Relaxed surfaces of As2Ge2ClFS6 (P3)

Miller indices refer to the conventional cell with roughly a = 6.0 Å, c = 9.2 Å. A slab's termination, or an adsorbate's site, needn't be the most stable one. Unless it was free, the lattice is the bulk crystal's, which may come from another functional.

A (0001) slab (4 As, 2 Cl, 2 F, 4 Ge and 12 S atoms), relaxed in r2SCAN+rVV10 with the first 10 atoms held:
24
Lattice="6.0264 0 0 -3.0132 5.2191 0 0 0 29.2018" pbc="T T F"
As 0 0 11.818
Ge 0 3.479 12.196
S 0.951 1.668 13.004
S -2.044 3.561 13.004
S 1.093 5.209 13.004
S 1.918 0.008 16.197
S 5.06 1.657 16.197
S 2.062 3.554 16.197
Ge 3.013 1.74 16.983
As 0 0 17.39
S 1.913 0.002 6.846
S 5.068 1.656 6.846
S 2.059 3.561 6.846
Ge 3.013 1.74 7.623
As 0 0 8.062
F 3.013 1.74 9.366
Cl 0 3.479 10.024
F 3.013 1.74 18.727
Cl 0 3.479 19.366
As 0 0 21.136
Ge 0 3.479 21.536
S 0.949 1.663 22.346
S -2.048 3.566 22.346
S 1.098 5.209 22.346

A (0001) slab (4 As, 2 Cl, 2 F, 4 Ge and 12 S atoms), relaxed in r2SCAN+rVV10 with the first 12 atoms held:
24
Lattice="6.0264 0 0 -3.0132 5.2191 0 0 0 31.8315" pbc="T T F"
S 1.918 0.008 13.109
S 5.06 1.657 13.109
S 2.062 3.554 13.109
Ge 3.013 1.74 13.895
As 0 0 14.301
F 3.013 1.74 15.634
Cl 0 3.479 16.197
As 0 0 17.977
Ge 0 3.479 18.355
S 0.951 1.668 19.163
S -2.044 3.561 19.163
S 1.093 5.209 19.163
Cl 0 3.479 6.802
As 0 0 8.565
Ge 0 3.479 8.964
S 0.954 1.665 9.774
S -2.048 3.56 9.774
S 1.094 5.213 9.774
S -0.95 1.67 22.508
S 2.042 3.561 22.508
S -1.092 5.207 22.508
Ge 3.013 1.74 23.263
As 0 0 23.719
F 3.013 1.74 25.002

A (0001) slab (6 As, 3 Cl, 3 F, 6 Ge and 18 S atoms), relaxed in r2SCAN+rVV10 with the first 12 atoms held:
36
Lattice="6.0264 0 0 -3.0132 5.2191 0 0 0 38.4493" pbc="T T F"
S 1.918 0.008 16.197
S 5.06 1.657 16.197
S 2.062 3.554 16.197
Ge 3.013 1.74 16.983
As 0 0 17.39
F 3.013 1.74 18.723
Cl 0 3.479 19.286
As 0 0 21.066
Ge 0 3.479 21.443
S 0.951 1.668 22.252
S -2.044 3.561 22.252
S 1.093 5.209 22.252
S 1.913 0.003 6.717
S 5.067 1.655 6.717
S 2.059 3.561 6.717
Ge 3.013 1.74 7.495
As 0 0 7.934
F 3.013 1.74 9.238
Cl 0 3.479 9.896
As 0 0 11.687
Ge 0 3.479 12.067
S 0.96 1.671 12.882
S -2.046 3.552 12.882
S 1.086 5.215 12.882
S -0.961 1.669 25.572
S 2.048 3.553 25.572
S -1.088 5.216 25.572
Ge 3.013 1.74 26.355
As 0 0 26.774
F 3.013 1.74 28.099
Cl 0 3.479 28.754
As 0 0 30.524
Ge 0 3.479 30.924
S 0.948 1.663 31.733
S -2.047 3.566 31.733
S 1.099 5.209 31.733
